Relaxed structures: amorphous SiO2/HfO2 with an oxide layer of 75% Ta and 25% Po

Each slab has the added oxide between SiO2 below and HfO2 above. Learned potentials melted, quenched and relaxed it. DFT then relaxed only its middle, for up to 12 steps.

A slab (Hf24O115Po2Si24Ta6), relaxed in r2SCAN:
171
Lattice="10.5 0 0 0 10.5 0 0 0 30" pbc="T T F"
O 9.98 6.447 5.269
O 8.835 9.25 5.29
O 1.002 4.284 5.615
O 8.344 1.584 5.697
Si 9.176 7.733 5.908
O 3.7 4.014 6.033
O 8.813 4.104 6.011
O 4.013 0.08 6.071
O 2.123 1.965 6.136
Si 10.143 5.045 6.11
O 7.734 7.048 6.1
O 5.351 8.254 6.064
Si 8.335 0.041 6.219
O 6.27 3.27 6.281
Si 2.203 3.553 6.441
Si 7.845 2.907 6.532
O 1.362 9.98 6.495
O 6.756 10.362 6.558
Si 2.582 0.539 6.723
O 5.545 5.747 6.651
Si 5.262 9.753 6.687
Si 5.084 4.227 6.849
Si 6.294 7.138 6.781
O 10.095 8.07 7.204
O 9.394 0.018 7.474
Si 0.196 9.522 7.56
O 10.331 5.324 7.712
O 1.98 3.914 8.029
O 7.871 2.614 8.147
O 2.798 0.661 8.322
O 6.611 7.559 8.328
O 4.989 9.603 8.274
O 4.756 4.007 8.419
Si 0.583 4.335 8.759
O 10.26 2.956 8.931
O 0.914 9.46 9.008
Si 5.963 8.715 9.269
Si 2.371 10.095 9.439
Si 8.765 2.66 9.47
O 7.25 9.63 9.649
O 3.02 8.648 9.671
Si 4.827 3.983 10.127
O 0.986 5.199 10.058
O 8.679 1.285 10.298
O 8.309 3.956 10.285
Po 9.51 7.888 10.492
O 7.938 6.64 10.565
O 5.243 8.105 10.584
O 2.531 0.553 10.678
O 5.974 5.019 10.743
O 5.346 2.581 10.792
O 3.347 4.284 10.764
Si 7.821 0.036 10.885
Si 7.568 5.138 11.092
Si 3.668 8.086 11.051
Si 2.121 5.281 11.278
O 2.957 6.684 11.367
O 8.83 9.462 11.623
O 6.597 0.542 11.747
O 0.018 7.099 11.918
Si 2.955 0.23 12.204
Si 5.601 1.742 12.197
O 3.325 9.139 12.222
O 8.356 5.007 12.542
O 4.196 1.12 12.65
O 1.204 5.02 12.608
O 1.592 0.688 12.901
Ta 9.918 5.699 13.398
O 6.218 2.498 13.486
O 5.804 8.68 13.671
O 9.057 7.247 14.023
O 0.343 9.212 14.035
O 8.1 0.095 14.211
Si 1.274 0.015 14.327
O 5.642 6.024 14.716
Ta 9.044 9.129 14.66
O 2.74 10.167 14.91
O 10.057 4.893 15.053
O 0.377 1.009 15.193
Ta 5.768 7.885 15.21
Po 6.965 1.897 15.401
O 7.492 8.383 15.907
O 6.785 3.903 16.007
O 4.15 4.271 16.009
Si 5.595 5.015 16.003
O 4.504 8.754 16.295
O 5.442 1.114 16.441
O 9.617 9.451 16.451
Ta 3.467 10.386 16.731
O 2.77 1.697 16.776
O 0.902 3.167 16.987
Hf 0.607 1.136 17.137
O 9.073 6.516 17.137
Hf 10.164 4.761 17.191
O 5.734 6.077 17.24
O 9.002 1.571 17.295
Hf 2.867 3.722 17.327
O 1.796 9.915 17.388
O 1.431 5.561 17.475
Ta 8.668 8.213 17.623
O 4.15 10.405 18.607
O 7.064 8.221 18.73
O 9.665 3.572 18.849
O 3.53 5.222 18.808
O 3.862 2.748 18.853
O 10.03 8.575 18.87
O 7.178 0.319 18.951
O 7.021 2.783 19.022
O 3.631 7.739 19.076
O 0.067 0.855 19.162
Ta 8.722 1.529 19.2
Hf 1.938 6.568 19.243
Hf 5.388 6.593 19.172
Hf 5.411 1.397 19.265
O 7.49 5.805 19.465
O 10.282 5.984 19.488
Si 8.854 6.288 20.238
Hf 3.634 9.32 20.425
Hf 3.559 3.897 20.512
Hf 7.085 9.341 20.511
Hf 0.272 9.644 20.5
Hf 0.15 4.013 20.599
Hf 7.094 4.044 20.58
O 5.324 5.114 20.562
O 2.065 10.447 20.638
O 1.89 5.212 20.68
O 8.84 10.433 20.699
O 1.673 7.948 20.801
O 5.376 10.471 20.772
O 1.78 2.777 20.936
O 5.488 7.881 20.887
O 5.325 2.617 20.981
O 8.84 2.576 20.954
O 8.691 7.723 20.967
O 8.881 5.071 21.306
O 0.083 3.761 22.619
O 3.581 3.759 22.622
O 7.086 3.764 22.625
O 0.088 9.01 22.632
O 3.597 9.013 22.63
O 7.092 9.015 22.635
O 0.088 1.236 22.814
O 3.588 1.237 22.82
O 7.088 1.24 22.826
O 0.088 6.489 22.818
O 3.588 6.49 22.817
O 7.088 6.49 22.825
Hf 1.837 2.354 23.104
Hf 5.337 2.355 23.111
Hf 8.839 2.355 23.107
Hf 1.838 7.605 23.112
Hf 5.339 7.607 23.116
Hf 8.839 7.609 23.117
Hf 0.085 5.019 24.202
Hf 3.584 5.019 24.204
Hf 7.086 5.02 24.209
Hf 0.09 10.273 24.209
Hf 3.589 10.271 24.211
Hf 7.089 10.273 24.216
O 1.836 0.923 24.635
O 5.336 0.922 24.64
O 8.843 0.924 24.637
O 1.835 3.73 24.573
O 5.335 3.73 24.578
O 8.837 3.731 24.576
O 1.837 6.169 24.633
O 5.333 6.169 24.64
O 8.839 6.17 24.637
O 1.841 8.981 24.581
O 5.34 8.983 24.586
O 8.84 8.982 24.589

A slab (Hf24O115Po2Si24Ta6), relaxed in r2SCAN:
171
Lattice="10.5 0 0 0 10.5 0 0 0 30" pbc="T T F"
O 6.786 10.088 5.41
O 1.712 0.873 5.538
O 9.535 0.22 5.615
O 4.285 0.281 5.603
O 4.627 8.132 5.669
O 4.343 5.45 5.917
O 7.779 2.079 5.969
O 3.583 2.873 5.962
O 2.183 6.984 5.984
Si 5.308 9.598 6.02
Si 8.001 0.454 6.148
Si 3.167 1.306 6.17
Si 0.483 0.132 6.35
O 9.868 6.897 6.294
Si 3.774 6.914 6.381
O 8.024 4.979 6.561
O 0.832 9.074 6.623
Si 4.42 4.039 6.744
Si 0.841 7.464 6.772
Si 7.532 3.424 6.893
O 5.934 3.531 6.951
Si 8.569 6.41 7.183
O 7.524 7.674 7.425
O 5.565 9.463 7.617
O 7.997 10.326 7.677
O 0.487 0.898 7.796
O 3.092 1.121 7.776
O 3.866 6.94 8.025
O 8.294 2.97 8.244
Si 7.041 9.083 8.179
O 3.903 4.361 8.259
O 1.005 6.893 8.296
Si 1.804 0.98 8.741
O 9.058 6.115 8.694
Si 3.947 5.738 9.132
O 2.209 9.998 9.336
Si 10.356 6.845 9.452
O 7.035 8.901 9.747
Si 7.935 2.706 9.827
O 10.307 8.438 9.878
O 1.344 1.912 9.978
O 6.485 1.947 10.174
O 9.174 1.838 10.35
O 5.117 5.5 10.276
O 2.825 5.875 10.344
O 4.471 8.682 10.547
O 7.996 4.159 10.565
Si 3.191 9.705 10.591
O 3.979 0.662 10.785
O 0.199 6.079 10.857
Si 0.109 1.639 11.032
Si 6.036 8.887 11.008
Si 5.483 1.174 11.234
Si 0.408 9.05 11.284
O 0.066 0.098 11.501
Si 3.943 5.445 11.485
O 2.056 8.986 11.559
O 6.213 10.318 11.753
O 6.541 7.678 11.916
O 3.501 4.021 12.12
Si 7.975 4.429 12.162
O 0.36 2.632 12.293
O 10.081 8.119 12.346
Si 10.324 6.504 12.406
O 5.197 2.087 12.544
O 6.53 5.048 12.534
O 9.068 5.521 12.721
O 4.384 6.424 12.71
O 8.114 2.989 12.855
Si 6.011 6.53 12.919
Si 3.944 2.883 13.192
O 2.695 1.903 13.62
O 0.832 6.439 13.727
Po 0.812 2.537 14.288
O 9.769 1.083 14.383
O 6.594 6.877 14.36
O 4.499 3.602 14.531
O 7.753 9.615 14.528
Po 7.835 1.957 14.644
O 10.46 9.183 14.822
O 8.999 3.601 15.287
Ta 0.783 7.539 15.389
O 9.23 7.031 15.462
Ta 7.646 8.137 15.475
O 2.767 7.648 15.633
O 0.934 1.406 16.155
O 4.719 5.657 16.245
O 6.224 2.629 16.299
Ta 9.971 10.402 16.282
Ta 4.64 3.792 16.426
O 5.892 8.463 16.357
Hf 9.242 5.143 16.474
O 8.452 1.264 16.614
O 0.69 6.091 16.701
O 2.979 3.079 16.8
Ta 4.228 7.452 16.843
O 0.831 8.941 16.934
O 7.491 5.652 17.023
O 8.592 9.14 17.088
O 10.439 4.064 18.023
Hf 7.009 1.996 18.073
Hf 1.43 2.191 18.065
O 3.52 8.705 18.145
O 0.048 0.42 18.222
O 3.353 6.272 18.256
O 5.339 3.877 18.43
O 5.718 7.263 18.519
O 5.433 0.99 18.705
O 8.032 3.695 18.658
Hf 1.455 5.531 18.653
O 2.557 0.693 18.782
Hf 1.566 9.354 18.766
O 7.882 0.325 18.888
O 8.27 7.245 18.939
Hf 7.08 8.942 18.947
Hf 6.848 5.552 18.963
O 2.311 3.735 19.096
O 0.96 7.423 19.111
O 0.151 2.276 19.939
Ta 9.42 3.802 20.045
Hf 4.19 7.38 20.005
Hf 4.162 0.315 20.06
Hf 9.45 0.51 20.12
Hf 4.013 4.065 20.12
O 0.042 5.416 20.215
Hf 9.771 7.478 20.247
O 5.503 9.128 20.176
O 0.183 9.378 20.3
O 5.367 5.646 20.38
O 8.096 5.325 20.594
O 2.83 5.735 20.609
O 2.913 9.102 20.552
O 8.246 9.08 20.616
O 3.613 2.15 20.678
O 8.242 2.217 20.653
O 4.137 0.379 22.25
O 9.386 0.377 22.248
O 9.388 3.878 22.247
O 4.138 7.381 22.249
O 9.387 7.377 22.247
O 4.137 3.882 22.25
O 1.609 0.38 22.445
O 6.858 0.378 22.443
O 1.609 3.878 22.446
O 6.859 3.878 22.444
O 1.609 7.38 22.444
O 6.858 7.378 22.443
Hf 2.721 2.129 22.733
Hf 7.971 2.128 22.729
Hf 2.722 5.631 22.733
Hf 7.972 5.628 22.73
Hf 2.723 9.13 22.732
Hf 7.971 9.129 22.73
Hf 0.136 0.377 23.834
Hf 5.385 0.377 23.834
Hf 0.134 3.878 23.833
Hf 5.386 3.878 23.835
Hf 0.134 7.377 23.833
Hf 5.385 7.377 23.833
O 4.088 2.131 24.208
O 9.337 2.131 24.205
O 4.088 5.635 24.209
O 9.338 5.63 24.206
O 4.088 9.131 24.208
O 9.337 9.129 24.205
O 1.28 2.127 24.257
O 6.53 2.128 24.256
O 1.278 5.628 24.255
O 6.53 5.627 24.255
O 1.28 9.128 24.257
O 6.531 9.127 24.253

A slab (Hf24O115Po2Si24Ta6), relaxed in r2SCAN:
171
Lattice="10.5 0 0 0 10.5 0 0 0 30" pbc="T T F"
O 10.209 9.089 5.478
O 5.078 9.391 5.543
O 7.659 10.104 5.468
O 9.969 1.146 5.565
O 5.818 1.536 5.583
O 4.571 6.675 5.659
O 2.568 8.235 5.678
O 1.618 2.688 5.828
Si 6.171 0 6.044
O 4.926 4.071 6.03
Si 9.177 10.267 5.998
O 2.42 5.132 6.069
Si 4.148 8.184 6.132
O 7.561 3.459 6.217
Si 1.2 8.951 6.192
O 1.77 10.483 6.204
Si 0.911 1.338 6.334
Si 6.017 2.934 6.422
Si 4.015 5.354 6.447
Si 1.333 4.062 6.663
O 10.188 4.301 6.67
Si 8.727 3.839 7.307
O 0.701 8.116 7.496
O 9.097 10.41 7.638
O 6.209 0.022 7.674
O 4.386 8.223 7.755
O 0.667 1.459 7.934
O 5.759 2.565 7.993
O 4.184 5.686 8.056
O 1.819 3.884 8.184
O 8.077 5.046 8.168
O 8.884 2.545 8.28
Si 9.695 1.157 8.524
Si 5.887 1.155 8.784
Si 4.749 7.035 8.815
O 6.361 6.863 9.025
Si 0.97 7.788 9.031
O 1.092 6.186 9.174
Si 7.453 5.798 9.466
O 4.512 0.774 9.611
Si 1.399 4.645 9.567
O 2.269 8.528 9.655
O 7.053 1.179 9.883
O 9.664 0.689 10.028
O 10.344 8.364 10.021
O 0.078 3.951 10.205
O 8.476 6.729 10.293
O 4.338 7.222 10.324
O 6.721 4.777 10.508
O 2.538 4.676 10.742
Si 8.242 0.751 10.937
Si 3.165 8.131 10.924
Si 9.017 8.146 10.895
O 8.173 9.499 10.989
Si 3.9 0.538 11.091
O 2.356 1.028 11.165
O 8.835 2.298 11.545
Si 10.028 3.34 11.619
O 3.834 9.451 11.56
Si 6.182 4.808 12.035
O 2.58 7.061 12.009
Si 3.008 5.445 12.086
O 4.788 1.296 12.207
O 4.625 5.288 12.235
O 7.334 0.724 12.419
O 0.823 2.737 12.406
Si 1.452 1.253 12.503
O 9.461 4.633 12.466
O 9.278 7.683 12.483
O 6.346 3.324 12.611
O 0.199 0.22 12.705
Si 6.181 1.75 12.886
O 7.034 5.871 12.929
O 2.351 4.923 13.478
Ta 8.94 6.117 13.464
O 2.512 0.991 13.722
Po 9.329 0.336 14.238
Po 4.958 7.754 14.164
O 6.183 1.637 14.514
O 0.078 6.073 14.453
O 4.69 9.662 14.637
O 3.21 7.083 14.785
O 10.155 1.96 15.026
O 10.255 9.285 15.042
Ta 1.972 5.665 15.239
O 8.188 6.18 15.299
Ta 3.32 0.444 15.352
O 5.75 7.125 15.857
O 2.315 9.568 15.941
O 2.306 1.795 16.202
O 5.944 3.788 16.206
O 0.618 4.367 16.218
Ta 6.287 1.939 16.402
O 3.195 4.736 16.407
O 1.194 7.024 16.406
O 7.881 0.904 16.615
Hf 9.82 5.94 16.564
O 4.74 0.992 16.694
Hf 0.559 2.325 16.806
Hf 6.573 5.559 16.802
Ta 0.63 9.028 16.815
O 0.021 0.347 17.236
O 8.39 4.481 17.156
O 9.478 7.979 17.285
Ta 3.286 4.486 18.316
O 5.093 5.503 18.276
O 1.808 3.116 18.429
O 1.543 8.97 18.443
O 6.83 2.283 18.453
Hf 8.359 0.713 18.626
O 7.401 6.321 18.643
O 9.997 5.791 18.661
O 7.171 9.472 18.689
O 9.701 2.415 18.794
O 2.351 5.927 18.833
Hf 8.658 4.256 19.168
Hf 8.651 7.998 19.163
O 9.573 9.89 19.543
O 4.371 3.517 19.606
O 4.846 7.83 20.011
O 4.773 0.62 20.136
Hf 5.922 6.217 20.104
Hf 5.779 2.299 20.239
Hf 0.896 2.695 20.235
Hf 0.879 6.036 20.264
Hf 0.919 9.362 20.269
Hf 5.861 9.497 20.258
O 7.102 4.269 20.536
O 10.083 7.65 20.463
O 1.597 0.794 20.631
O 7.393 0.839 20.61
O 10.042 4.243 20.599
O 7.289 7.738 20.742
O 2.059 4.254 20.779
O 2.031 7.717 20.809
O 0.83 2.501 22.359
O 6.081 2.503 22.363
O 0.835 6.004 22.362
O 6.084 6.002 22.363
O 0.833 9.506 22.362
O 6.084 9.504 22.364
O 3.359 2.503 22.561
O 8.609 2.502 22.559
O 3.362 6.001 22.56
O 8.612 6.002 22.557
O 3.362 9.503 22.56
O 8.61 9.503 22.566
Hf 2.248 0.751 22.845
Hf 7.498 0.752 22.849
Hf 2.248 4.252 22.846
Hf 7.497 4.252 22.846
Hf 2.25 7.752 22.846
Hf 7.499 7.752 22.848
Hf 10.085 2.501 23.947
Hf 4.836 6.001 23.949
Hf 10.084 6.001 23.947
Hf 4.835 9.502 23.949
Hf 4.833 2.502 23.951
Hf 10.088 9.501 23.95
O 0.883 0.753 24.319
O 6.132 0.754 24.321
O 0.88 4.252 24.317
O 6.131 4.251 24.319
O 0.882 7.753 24.318
O 6.132 7.75 24.32
O 3.69 0.753 24.372
O 8.942 0.754 24.374
O 3.689 4.253 24.375
O 8.94 4.252 24.37
O 8.941 7.749 24.374
O 3.692 7.753 24.371

A slab (Hf24O115Po2Si24Ta6), relaxed in r2SCAN:
171
Lattice="10.5 0 0 0 10.5 0 0 0 30" pbc="T T F"
O 7.376 3.233 5.202
O 6.539 0.26 5.61
Si 7.037 1.801 5.987
O 9.09 5.178 6.102
Si 7.638 4.477 6.243
O 6.461 5.6 6.156
O 8.537 1.467 6.515
O 4.227 7.091 6.616
O 10.352 9.984 6.572
O 5.668 2.308 6.727
O 6.605 8.215 6.675
O 0.634 2.072 6.795
O 10.481 7.232 6.83
Si 6.073 9.755 6.827
Si 5.798 6.813 6.985
O 4.453 9.65 6.964
Si 9.944 0.983 7.101
O 2.06 8.692 7.097
O 3.15 3.108 7.192
O 0.946 4.693 7.204
Si 10.15 5.696 7.228
Si 0.469 8.68 7.347
Si 3.575 8.362 7.434
Si 1.544 3.213 7.533
O 7.687 3.846 7.741
Si 4.573 2.698 7.853
O 6.627 10.364 8.242
O 5.784 6.479 8.592
O 9.738 0.863 8.702
O 9.519 5.755 8.721
O 4.537 1.378 8.809
O 5.279 3.87 8.768
O 0.088 8.867 8.929
O 3.736 7.984 9.023
O 1.504 2.949 9.121
Si 6.876 3.673 9.125
Si 5.978 0.838 9.374
O 6.99 2.124 9.602
Si 4.801 7.025 9.848
Si 10.134 10.228 9.773
Si 9.331 4.877 10.088
O 7.67 4.592 10.213
O 9.913 3.361 10.379
Si 0.793 2.426 10.476
O 0.628 0.78 10.59
O 3.869 5.967 10.723
O 8.908 9.715 10.669
O 5.818 0.259 10.857
O 5.788 7.735 10.92
O 9.881 5.843 11.189
O 1.725 2.789 11.768
O 3.678 1.036 12.116
Si 8.825 9.116 12.2
Si 5.179 0.505 12.346
Po 7.264 2.98 12.326
Si 3.312 6.355 12.26
O 1.679 6.383 12.367
O 10.106 8.113 12.362
Si 0.057 6.559 12.477
O 3.989 7.767 12.572
Si 5.705 8.124 12.58
O 7.435 8.448 12.563
Si 2.424 1.756 12.846
O 9.153 10.493 13.054
O 1.304 0.681 13.21
O 6.03 1.627 13.201
O 5.36 9.657 13.164
O 8.951 3.087 13.333
O 3.931 5.322 13.412
O 6.743 4.535 13.483
O 9.838 5.819 13.708
Si 10.455 0.295 13.982
O 5.892 7.159 14.011
O 3.033 2.417 14.194
Hf 8.584 4.618 14.644
O 0.259 9.419 14.745
Ta 5.171 5.631 14.861
O 10.17 1.454 15.082
Si 3.305 3.017 15.666
O 4.835 3.667 15.778
O 7.988 2.858 15.885
O 2.161 4.16 15.883
O 6.939 5.241 15.887
O 8.921 7.716 15.859
Po 6.257 9.13 16.133
O 4.175 6.408 16.187
O 4.257 8.917 16.218
O 9.76 5.12 16.262
O 8.601 10.266 16.393
Ta 10.161 9.014 16.492
O 1.672 8.674 16.616
Ta 9.242 1.585 16.759
O 3.176 1.954 16.904
Hf 6.576 3.516 17.239
O 0.027 2.823 17.318
Ta 0.908 4.562 17.262
O 6.803 7.598 17.437
Ta 3.106 7.853 17.401
Hf 8.667 6.499 17.455
O 6.005 10.465 17.575
O 1.899 6.264 17.747
O 0.001 0.081 17.897
O 10.132 7.781 18.017
O 7.924 2.098 18.223
O 7.413 4.925 18.383
O 5.115 2.85 18.641
O 1.986 3.717 18.638
O 10.182 5.297 18.728
O 4.568 8.236 18.745
Ta 3.288 2.078 18.837
O 4.72 5.399 19.172
O 2.041 8.557 19.153
Hf 6.013 6.871 19.264
O 3.874 0.416 19.434
O 7.925 10.092 19.415
O 8.181 6.972 19.537
Hf 5.68 10.018 19.514
Hf 0.851 6.877 19.649
Hf 0.819 10.171 19.678
O 1.613 1.522 19.831
Hf 8.219 1.605 20.207
Hf 8.475 4.861 20.311
O 9.759 3.215 20.433
O 7.086 3.288 20.518
Hf 5.193 4.047 20.483
O 10.369 8.503 20.522
O 3.375 3.077 20.635
Hf 1.317 3.716 20.607
O 2.143 5.625 20.566
O 6.321 8.41 20.604
Hf 8.385 8.72 20.705
O 9.84 0.531 20.92
O 6.43 0.828 20.931
O 6.51 5.689 20.972
O 10.038 5.907 21.062
O 1.237 4.565 22.57
O 4.731 4.566 22.569
O 8.234 4.57 22.564
O 1.232 9.816 22.567
O 4.74 9.817 22.565
O 8.23 9.818 22.567
O 1.233 1.841 22.767
O 4.737 1.841 22.76
O 8.235 1.846 22.751
O 1.237 7.09 22.762
O 4.734 7.093 22.758
O 8.234 7.093 22.76
Hf 2.984 0.728 23.05
Hf 6.486 0.726 23.049
Hf 6.483 5.978 23.049
Hf 9.984 5.979 23.05
Hf 9.982 0.728 23.051
Hf 2.985 5.976 23.054
Hf 8.234 3.312 24.146
Hf 4.736 8.562 24.149
Hf 1.234 3.314 24.154
Hf 4.736 3.31 24.151
Hf 1.234 8.562 24.15
Hf 8.233 8.563 24.151
O 2.984 4.604 24.528
O 6.483 4.603 24.52
O 9.982 4.606 24.521
O 2.984 9.855 24.519
O 6.484 9.854 24.525
O 9.979 9.855 24.522
O 2.986 2.163 24.577
O 6.489 2.161 24.574
O 9.979 2.164 24.577
O 2.986 7.414 24.578
O 6.483 7.412 24.577
O 9.984 7.414 24.576

A slab (Hf24O115Po2Si24Ta6), relaxed in r2SCAN:
171
Lattice="10.5 0 0 0 10.5 0 0 0 30" pbc="T T F"
O 6.931 1.698 5.299
O 6.355 4.455 5.528
O 7.755 9.486 5.523
O 8.863 3.273 5.648
O 6.727 7.056 5.798
Si 7.271 3.165 5.943
O 9.401 7.14 5.886
Si 6.895 0.259 6.1
O 0.881 2.665 6.136
O 5.298 10.439 6.103
O 4.234 6.1 6.213
Si 8.002 7.991 6.185
Si 5.842 5.8 6.344
O 1.516 6.285 6.351
O 3.029 1.208 6.721
O 3.01 3.944 6.743
Si 10.006 3.238 6.785
Si 2.876 5.554 6.937
Si 10.464 6.344 6.892
Si 2.219 2.569 7.055
O 10.113 4.796 7.231
Si 4.367 0.51 7.306
O 7.133 3.147 7.556
O 7.339 0.576 7.659
O 8.03 8.326 7.769
O 6.109 5.636 7.931
O 9.803 2.257 8.103
O 5.075 1.674 8.209
O 10.271 7.116 8.316
O 4.183 9.731 8.268
Si 6.678 1.872 8.426
O 2.779 5.827 8.536
O 1.797 2.549 8.635
Si 8.895 7.682 8.974
Si 0.377 2.348 9.376
Si 6.52 5.604 9.477
O 7.781 6.63 9.593
O 4.194 7.744 9.688
Si 3.623 6.272 9.828
Si 4.713 9.251 9.757
O 6.942 1.816 10.02
O 0.152 0.908 10.063
O 8.904 8.756 10.143
O 6.309 9.446 10.143
O 5.014 5.515 10.152
O 7.211 4.41 10.329
O 0.423 3.548 10.498
O 2.361 6.119 10.861
O 3.872 9.828 11.015
Si 7.677 9.328 11.095
O 4.972 2.889 11.44
Si 10.197 0.225 11.451
Si 6.396 2.078 11.539
O 8.574 0.138 11.604
O 0.382 9.265 11.601
Si 7.45 4.63 11.925
Po 1.528 4.684 11.945
O 8.944 5.191 12.223
O 7.391 3.075 12.432
O 7.355 8.375 12.361
O 6.2 0.836 12.541
O 2.604 2.53 12.465
Si 3.583 9.192 12.489
O 0.416 1.137 12.607
O 6.423 5.67 12.623
O 3.458 4.755 12.74
O 2.382 8.11 12.696
Si 4.115 3.27 12.767
O 0.19 6.871 12.911
Si 0.811 8.39 12.88
O 4.814 8.341 13.107
O 2.894 0.014 13.18
Si 1.909 1.283 13.25
Si 9.459 5.993 13.538
Ta 6.471 7.318 13.746
O 4.879 2.815 14.083
O 0.328 9.172 14.2
O 8.325 6.821 14.283
O 10.227 4.809 14.39
Hf 6.176 1.3 14.529
O 1.672 1.597 14.807
O 7.753 10.487 14.934
O 4.81 0.144 15.098
O 5.937 5.747 15.27
O 6.058 8.262 15.323
O 9.705 1.585 15.621
Hf 0.904 10.387 15.603
Ta 9.902 3.45 15.74
O 2.501 9.341 15.925
Ta 4.375 9.053 16.051
O 8.333 3.955 16.468
Ta 8.333 0.339 16.637
O 6.974 1.794 16.551
O 4.006 7.207 16.709
Ta 5.217 5.779 16.929
O 0.527 3.65 17.114
O 4.125 4.289 17.117
O 10.119 10.013 17.063
O 7.505 9.331 17.463
O 4.662 9.721 17.704
Hf 7.409 3.163 18.176
O 6.341 4.919 18.358
O 8.731 1.492 18.489
O 5.659 7.264 18.759
O 2.167 2.139 18.855
O 5.587 2.31 18.903
Hf 3.772 3.406 18.928
O 2.114 4.683 18.921
O 8.757 7 18.858
O 2.197 9.865 18.889
O 2.282 7.421 19.026
O 9.046 4.082 19.098
Ta 7.393 8.375 19.101
Hf 0.513 3.521 19.172
Po 0.469 8.658 19.16
Hf 3.962 8.716 19.342
O 8.712 9.519 19.872
O 6.07 9.627 19.878
O 4.079 4.833 20.34
Hf 2.164 0.806 20.392
Hf 9.151 0.871 20.424
Hf 2.21 6.012 20.438
Hf 5.537 0.967 20.471
Hf 8.984 5.728 20.454
Hf 5.779 5.906 20.451
O 0.431 10.188 20.589
O 0.388 4.92 20.656
O 3.839 10.191 20.703
O 0.307 2.153 20.768
O 7.383 1.768 20.905
O 3.832 2.188 20.863
O 7.298 4.758 20.867
O 3.975 7.336 20.925
O 0.415 7.406 20.854
O 7.319 7.357 20.91
O 2.122 0.961 22.562
O 5.625 0.962 22.561
O 9.12 0.956 22.559
O 2.116 6.21 22.56
O 5.623 6.213 22.557
O 9.126 6.205 22.558
O 5.622 3.488 22.748
O 5.622 8.738 22.749
O 2.123 3.487 22.75
O 9.122 3.482 22.754
O 2.122 8.736 22.751
O 9.124 8.733 22.751
Hf 0.372 2.368 23.043
Hf 3.872 2.371 23.043
Hf 7.371 2.369 23.044
Hf 0.372 7.616 23.044
Hf 3.871 7.622 23.04
Hf 7.371 7.62 23.038
Hf 2.122 4.954 24.142
Hf 5.622 4.955 24.139
Hf 9.122 4.953 24.142
Hf 2.122 10.204 24.143
Hf 5.623 10.205 24.142
Hf 9.122 10.202 24.142
O 0.37 0.993 24.514
O 3.872 0.996 24.514
O 7.373 0.995 24.518
O 0.369 6.244 24.519
O 3.87 6.246 24.51
O 7.372 6.247 24.51
O 0.373 3.803 24.569
O 3.873 3.805 24.568
O 7.369 3.806 24.569
O 0.373 9.053 24.57
O 3.873 9.054 24.57
O 7.371 9.054 24.565
